Relaxed structures from a DFT study of these cases:
- triisobutylaluminium adsorbed on amorphous SiO2 with 4.1 OH per nm²
- the reaction O-H* + Al(iBu)3 → O-Al(iBu)2* + isobutane (Al(iBu)3 = triisobutylaluminium) on amorphous SiO2 with 4.1 OH per nm²
- the reaction Al(iBu)3 → AlC8H18* + C4H9* (Al(iBu)3 = triisobutylaluminium) on amorphous SiO2 with 4.1 OH per nm²

They can include metastable forms and reference structures, such as a clean host or a free molecule. Learned potentials proposed many of the starting structures, and made any amorphous part.

A slab (AlC8H29O60Si29), relaxed in r2SCAN+rVV10 with the first 34 atoms held:
127
Lattice="12.0481 0 0 -0.1842 12.0409 0 0 0 32.5" pbc="T T F"
H 6.495 8.504 6
H 1.397 2.37 6.221
H 5.891 4.253 6.189
H 11.44 11.547 6.236
O 0.269 11.59 6.618
O 0.771 2.226 6.933
O 8.161 3.645 7.092
H 10.634 4.226 7.212
Si 6.606 3.958 7.436
Si 6.571 8.685 7.449
Si 0.771 0.764 7.654
O 7.192 10.182 7.744
H 2.94 4.14 7.884
Si 9.444 3.98 8.027
O 5.941 2.668 8.148
O 7.549 7.546 8.092
O 5.076 8.57 8.086
O 2.237 0.405 8.21
O 6.488 5.182 8.481
O 9.145 0.083 8.704
O 11.695 0.874 8.784
O 9.067 5.368 8.81
O 3.884 10.753 8.875
O 9.703 2.679 8.951
Si 7.654 6.183 8.968
Si 7.948 10.878 9
Si 3.326 0.06 9.346
Si 10.2 1.178 9.301
Si 4.285 9.267 9.312
O 8.806 9.659 9.647
O 2.968 8.441 9.835
O 6.863 11.426 10.101
O 5.329 9.28 10.562
O 2.308 11.819 10.685
Si 3.012 4.293 9.329
O 3.007 5.889 9.462
O 4.471 1.165 9.661
Si 5.364 2.517 9.669
O 4.383 3.749 9.987
O 1.806 3.579 10.146
O 7.329 6.417 10.539
Si 2.842 7.02 10.57
O 6.528 2.635 10.806
O 10.357 1.091 10.9
Si 9.192 9.482 11.218
O 1.394 6.79 11.267
O 10.679 10 11.499
O 11.737 3.265 11.554
O 4.124 7.034 11.579
O 9.054 3.192 11.748
Si 1.303 3.305 11.664
O 9.001 7.967 11.728
Si 7.108 11.502 11.708
Si 10.453 2.36 11.911
Si 4.958 8.401 11.91
O 7.979 0.873 12.007
Si 7.624 2.444 11.989
Si 7.658 7.088 11.963
Si 2.01 0.283 12.139
O 8.168 10.363 12.103
O 1.962 1.916 12.221
O 0.331 11.792 12.355
O 6.403 7.989 12.489
O 1.695 4.574 12.624
Si 1.163 6.116 12.731
O 5.87 11.374 12.747
Si 11.441 10.572 12.803
O 3.989 9.263 12.866
O 7.939 6.059 13.177
O 11.704 6.126 13.341
O 0.251 9.316 13.344
O 2.752 11.613 13.269
O 10.693 1.826 13.408
O 7.173 2.77 13.507
O 1.955 7.169 13.699
H 4.254 3.815 13.91
H 4.101 5.575 13.855
O 10.405 11.21 13.891
Si 3.364 10.276 13.965
H 5.653 4.83 14.25
C 4.574 4.746 14.387
Si 1.161 8.442 14.365
Si 5.929 11.357 14.4
Si 10.308 0.674 14.472
Si 8.188 6.434 14.74
O 8.729 0.859 14.772
H 8.019 10.705 14.809
Si 7.439 1.878 14.864
Si 11.265 6.476 14.893
O 9.719 6.902 14.898
O 2.288 9.476 14.885
O 7.125 10.353 14.903
O 4.561 10.718 14.942
O 6.221 0.809 14.978
H 7.173 8.632 15.09
O 7.189 7.665 15.283
O 0.131 7.742 15.407
H 2.38 3.592 15.538
H 2.156 5.357 15.554
O 11.208 0.795 15.806
O 7.635 5.394 15.816
C 4.193 4.779 15.864
O 11.423 5.191 15.859
H 4.111 6.928 15.94
H 7.61 3.798 16.018
C 2.692 4.523 16.022
O 7.562 2.815 16.14
H 0.263 4.929 16.119
H 11.054 1.542 16.388
H 4.721 3.96 16.371
C 4.592 6.116 16.511
Al 6.503 6.513 16.732
H 2.411 4.484 17.079
H 5.45 9.054 17.282
H 4.146 6.181 17.514
H 6.926 9.866 17.819
H 8.208 7.636 18.236
C 6.005 9.388 18.167
C 7.219 7.188 18.42
H 5.396 10.154 18.653
H 7.411 6.356 19.11
C 6.326 8.232 19.112
H 5.377 7.749 19.38
H 7.904 9.264 20.172
C 6.96 8.759 20.397
H 6.31 9.473 20.908
H 7.18 7.943 21.089

A slab (H12O60Si29), relaxed in r2SCAN+rVV10 with the first 34 atoms held:
101
Lattice="12.0481 0 0 -0.1842 12.0409 0 0 0 32.5" pbc="T T F"
H 6.495 8.504 6
H 1.397 2.37 6.221
H 5.891 4.253 6.189
H 11.44 11.547 6.236
O 0.269 11.59 6.618
O 0.771 2.226 6.933
O 8.161 3.645 7.092
H 10.634 4.226 7.212
Si 6.606 3.958 7.436
Si 6.571 8.685 7.449
Si 0.771 0.764 7.654
O 7.192 10.182 7.744
H 2.94 4.14 7.884
Si 9.444 3.98 8.027
O 5.941 2.668 8.148
O 7.549 7.546 8.092
O 5.076 8.57 8.086
O 2.237 0.405 8.21
O 6.488 5.182 8.481
O 9.145 0.083 8.704
O 11.695 0.874 8.784
O 9.067 5.368 8.81
O 3.884 10.753 8.875
O 9.703 2.679 8.951
Si 7.654 6.183 8.968
Si 7.948 10.878 9
Si 3.326 0.06 9.346
Si 10.2 1.178 9.301
Si 4.285 9.267 9.312
O 8.806 9.659 9.647
O 2.968 8.441 9.835
O 6.863 11.426 10.101
O 5.329 9.28 10.562
O 2.308 11.819 10.685
Si 3.029 4.291 9.322
O 3.056 5.888 9.429
O 4.474 1.16 9.66
Si 5.364 2.51 9.662
O 4.391 3.742 9.995
O 1.82 3.574 10.13
O 7.341 6.415 10.54
Si 2.866 7.008 10.546
O 6.544 2.616 10.781
O 10.345 1.095 10.905
O 1.408 6.744 11.204
Si 9.174 9.487 11.223
O 11.761 3.255 11.545
O 10.642 10.052 11.513
O 4.133 7.022 11.568
O 9.057 3.194 11.728
Si 1.331 3.291 11.651
O 9.019 7.97 11.7
Si 7.083 11.507 11.707
Si 10.462 2.374 11.901
Si 4.978 8.381 11.914
Si 7.628 2.457 11.969
Si 7.698 7.065 11.977
Si 1.992 0.264 12.139
O 7.952 0.875 12.069
O 8.128 10.355 12.111
O 1.974 1.9 12.215
O 0.297 11.818 12.369
O 6.415 7.945 12.499
O 1.748 4.554 12.606
Si 1.173 6.088 12.67
O 5.816 11.382 12.71
Si 11.379 10.621 12.83
O 4.014 9.231 12.892
O 8.061 6.024 13.149
O 11.696 6.04 13.224
O 2.707 11.555 13.258
O 10.678 1.883 13.42
O 0.154 9.364 13.411
O 7.144 2.848 13.47
O 1.893 7.182 13.642
O 10.314 11.298 13.877
Si 3.326 10.226 13.971
Si 1.071 8.411 14.354
Si 5.868 11.37 14.361
Si 10.259 0.75 14.493
H 7.939 10.482 14.457
Si 8.352 6.454 14.716
Si 7.34 1.935 14.801
O 6.151 0.851 14.901
O 8.715 1.067 14.88
Si 11.435 6.195 14.85
O 8.337 8.062 14.86
O 2.236 9.42 14.874
O 7.082 10.443 14.898
O 4.503 10.75 14.94
H 7.521 8.558 14.992
O 9.868 6.015 15.099
O 0.022 7.636 15.333
H 0.105 4.149 15.398
O 0.229 5.064 15.656
O 7.279 5.782 15.702
O 11.199 0.847 15.805
H 7.205 4.819 15.763
O 7.26 3.005 16.023
H 10.927 1.393 16.544
H 7.146 2.682 16.919

A slab (AlC12H39O60Si29), relaxed in r2SCAN+rVV10 with the first 34 atoms held:
141
Lattice="12.0481 0 0 -0.1842 12.0409 0 0 0 32.5" pbc="T T F"
H 6.495 8.504 6
H 1.397 2.37 6.221
H 5.891 4.253 6.189
H 11.44 11.547 6.236
O 0.269 11.59 6.618
O 0.771 2.226 6.933
O 8.161 3.645 7.092
H 10.634 4.226 7.212
Si 6.606 3.958 7.436
Si 6.571 8.685 7.449
Si 0.771 0.764 7.654
O 7.192 10.182 7.744
H 2.94 4.14 7.884
Si 9.444 3.98 8.027
O 5.941 2.668 8.148
O 7.549 7.546 8.092
O 5.076 8.57 8.086
O 2.237 0.405 8.21
O 6.488 5.182 8.481
O 9.145 0.083 8.704
O 11.695 0.874 8.784
O 9.067 5.368 8.81
O 3.884 10.753 8.875
O 9.703 2.679 8.951
Si 7.654 6.183 8.968
Si 7.948 10.878 9.001
Si 3.326 0.06 9.347
Si 10.2 1.178 9.301
Si 4.285 9.267 9.312
O 8.806 9.659 9.647
O 2.968 8.441 9.835
O 6.863 11.426 10.101
O 5.329 9.28 10.562
O 2.308 11.819 10.685
Si 2.985 4.297 9.339
O 2.885 5.882 9.539
O 4.456 1.179 9.658
Si 5.346 2.531 9.661
O 4.38 3.778 9.97
O 1.811 3.525 10.148
O 7.347 6.416 10.548
Si 2.829 7.044 10.632
O 6.506 2.627 10.798
O 10.364 1.072 10.897
Si 9.209 9.484 11.221
O 1.438 6.913 11.448
O 11.711 3.3 11.51
O 4.161 7.02 11.574
O 10.692 9.993 11.569
O 9.028 3.18 11.687
Si 1.281 3.312 11.666
O 9.016 7.972 11.722
Si 7.113 11.509 11.699
Si 10.438 2.382 11.845
Si 4.983 8.394 11.899
O 7.967 0.883 12.035
Si 7.598 2.454 11.98
Si 7.674 7.095 11.978
O 8.188 10.383 12.096
Si 2.022 0.26 12.156
O 1.862 1.887 12.223
O 6.428 8.019 12.484
O 0.421 11.628 12.518
O 1.681 4.586 12.621
O 5.862 11.363 12.71
Si 1.052 6.107 12.816
O 3.994 9.25 12.828
Si 11.392 10.512 12.934
O 11.515 5.922 13.088
O 7.934 6.117 13.229
O 2.897 11.69 13.223
O 10.725 1.842 13.346
O 7.131 2.818 13.483
O -0.045 9.219 13.674
Si 3.418 10.304 13.902
O 10.317 11.267 13.931
O 1.605 7.087 14.001
H 10.238 3.306 14.154
O 9.809 4.159 14.293
Si 5.963 11.367 14.358
Si 10.299 0.753 14.463
Si 10.815 5.417 14.484
H 8.102 10.736 14.508
Si 1.059 8.497 14.651
O 8.756 1.034 14.81
Si 8.189 6.531 14.798
O 2.278 9.57 14.752
O 7.235 10.461 14.834
O 6.214 0.825 14.92
Si 7.383 1.944 14.851
O 4.622 10.682 14.913
H 3.021 1.54 14.997
H 1.533 2.492 14.976
O 9.802 6.584 15.003
H 7.407 8.765 14.974
H 3.094 3.298 15.144
O 7.465 7.856 15.314
C 2.524 2.409 15.433
O -0.07 5.03 15.519
O 11.286 1.113 15.699
O 7.522 5.403 15.789
H 7.5 3.809 16.032
O 7.342 2.845 16.16
H 10.818 9.654 16.208
H 6.821 5.781 16.327
H 11.802 7.322 16.302
C 0.367 8.223 16.337
H 11.444 0.476 16.402
H 0.835 11.037 16.392
Al 0.023 4.058 16.946
C 11.578 9.362 16.945
C 2.44 2.295 16.951
H 1.207 7.986 17.004
H 4.246 1.091 17.134
H 1.799 1.434 17.189
H 9.645 3.433 17.187
H 4.515 2.823 17.287
C 0.384 10.583 17.279
H 2.476 4.407 17.355
C 3.822 2.015 17.537
C 1.807 3.558 17.566
H 11.841 11.334 17.815
C 10.366 3.888 17.881
H 10.2 8.021 17.95
H 1.207 10.309 17.946
H 9.985 4.911 18.027
C 10.848 8.867 18.191
H 10.071 1.174 18.315
H 11.767 1.611 18.615
H 3.782 1.93 18.625
H 10.229 9.653 18.629
H 1.789 3.46 18.66
H 11.565 8.541 18.95
C 10.75 1.672 19.016
H 8.192 2.732 19.14
C 10.317 3.123 19.21
C 8.919 3.178 19.825
H 11.018 3.588 19.916
H 10.729 1.115 19.956
H 8.612 4.209 20.008
H 8.873 2.636 20.773
